Relaxed structures from a DFT study of the aqueous cleavage of the Si-O bond of Si(OH)3-OB(OH)2 (a cluster model of borosilicate glass) by HF with H3O⁺; 3 further explicit waters, its parts already together

They can include metastable forms and fragments. Learned potentials proposed many of the starting structures.

The reactants' complex (1 B, 1 F, 15 H, 10 O and 1 Si atoms, charge +1, singlet), relaxed in B3LYP-D4 in a continuum of water:
28
pbc="F F F"
O 2.344 0.117 -1.755
B 1.136 -0.322 -2.243
O 0.747 -0.233 -3.548
O 0.285 -0.88 -1.323
Si -1.326 -1.101 -1.185
O -1.665 -2.054 0.071
O -2.011 -1.845 -2.461
O -1.878 0.449 -1.006
F -0.723 -1.37 2.418
O -0.593 2.022 0.691
O 1.877 1.173 0.725
O -1.484 1.136 2.874
O 1.588 -1.01 2.168
H 2.941 0.514 -2.408
H 1.39 0.183 -4.142
H 2.544 1.802 1.044
H -1.929 -1.448 -3.341
H -2.834 0.612 -0.964
H 0.383 1.74 0.674
H -0.985 1.7 1.609
H 1.732 -0.174 1.621
H -1.072 1.486 -0.011
H 2.169 0.879 -0.173
H 1.988 -1.745 1.672
H -2.448 1.219 2.949
H -1.331 -1.811 0.974
H -1.3 0.167 2.785
H 0.454 -1.204 2.284

The products' complex (1 B, 1 F, 15 H, 10 O and 1 Si atoms, charge +1, singlet), relaxed in B3LYP-D4 in a continuum of water:
28
pbc="F F F"
O -2.086 -3.209 -1.801
B -1.494 -2.041 -1.405
O -2.203 -1.22 -0.591
O -0.202 -1.681 -1.792
Si -0.979 2.097 1.15
O 0.532 2.73 1.098
O -1.28 1.18 2.446
O -1.232 1.311 -0.233
F -2.016 3.318 1.289
O 2.37 1.254 -0.308
O 0.348 1.139 -2.292
O 0.07 -1.184 2.357
O 1.492 -1.085 0.169
H -1.543 -3.777 -2.367
H -1.795 -0.341 -0.41
H 0.862 3.257 1.842
H -0.821 0.305 2.495
H -0.62 1.365 -1.038
H 0.23 -2.304 -2.398
H 3.312 1.421 -0.149
H 1.864 1.89 0.251
H 0.86 -1.292 -0.583
H 0.214 0.173 -2.359
H 1.221 1.229 -1.859
H -0.547 -1.934 2.299
H 0.613 -1.36 3.143
H 1.875 -0.136 0.014
H 0.956 -1.104 1.032

An intermediate (1 B, 1 F, 15 H, 10 O and 1 Si atoms, charge +1, singlet), relaxed in B3LYP-D4 in a continuum of water:
28
pbc="F F F"
O 1.032 -1.936 -2.125
B 0.808 -1.556 -0.832
O 1.674 -1.834 0.211
O -0.316 -0.879 -0.494
Si -1.537 0.142 -0.875
O -0.296 1.082 -2.005
O -2.436 -0.022 -2.249
O -1.625 1.53 0.043
F -2.651 -0.7 0.108
O -1.54 -1.394 2.566
O 0.773 1.789 1.477
O 2.074 1.632 -0.974
O 0.885 -0.558 2.399
H 1.855 -2.425 -2.272
H 2.479 -2.327 -0.005
H 0.604 1.331 -1.633
H -3.288 -0.466 -2.125
H -2.304 1.507 0.736
H -0.64 1.856 -2.482
H -2.009 -1.18 1.733
H -2.063 -0.982 3.272
H -0.088 -0.873 2.499
H 1.38 1.795 0.703
H -0.117 1.825 1.058
H 2.7 0.897 -1.088
H 2.522 2.411 -1.343
H 1.274 -1.098 1.651
H 0.852 0.431 2.045

An intermediate (1 B, 1 F, 15 H, 10 O and 1 Si atoms, charge +1, singlet), relaxed in B3LYP-D4 in a continuum of water:
28
pbc="F F F"
O 2.256 0.311 -2.107
B 2.304 0.785 -0.802
O 3.479 1.32 -0.33
O 1.167 0.688 -0.085
Si 0.656 0.923 1.539
O 0.568 -0.765 1.744
O 2.052 1.77 1.927
O -0.741 1.694 0.946
F 0.068 1.135 3.152
O -3.026 -1.44 0.117
O -1.919 0.671 -1.053
O -0.174 -0.838 -2.32
O -0.482 -2.17 -0.085
H 3.083 0.386 -2.605
H 3.325 1.623 0.59
H 0.252 -1.048 2.616
H 2.121 2.06 2.848
H -1.375 1.964 1.628
H -1.416 1.13 -0.263
H -3.377 -1.302 1.013
H -3.702 -1.951 -0.358
H -0.275 -1.735 -0.978
H -2.464 -0.063 -0.637
H -1.234 0.192 -1.624
H 0.736 -0.456 -2.411
H -0.404 -1.249 -3.168
H -1.468 -2.024 0.047
H -0.01 -1.612 0.657

An intermediate (1 B, 1 F, 15 H, 10 O and 1 Si atoms, charge +1, singlet), relaxed in B3LYP-D4 in a continuum of water:
28
pbc="F F F"
O 1.815 0.389 -2.048
B 1.898 0.855 -0.763
O 3.079 1.144 -0.172
O 0.687 1.023 -0.084
Si 0.33 1.084 1.819
O 0.523 -0.583 1.771
O 1.702 2.016 1.927
O -1.117 1.735 1.368
F 0.018 1.112 3.474
O -2.992 -0.924 -0.195
O -1.341 0.831 -1.584
O 0.324 -1.959 -2.244
O -0.683 -2.128 0.075
H 2.673 0.345 -2.499
H 2.919 1.54 0.715
H 0.461 -1.012 2.64
H 1.971 2.253 2.827
H -1.726 1.909 2.1
H -0.156 0.923 -0.691
H -3.375 -0.577 0.627
H -3.708 -1.412 -0.635
H -0.244 -2.071 -0.866
H -2.009 0.249 -1.156
H -1.082 0.368 -2.397
H 0.888 -1.153 -2.267
H 0.914 -2.699 -2.458
H -1.608 -1.728 -0.001
H -0.164 -1.532 0.715
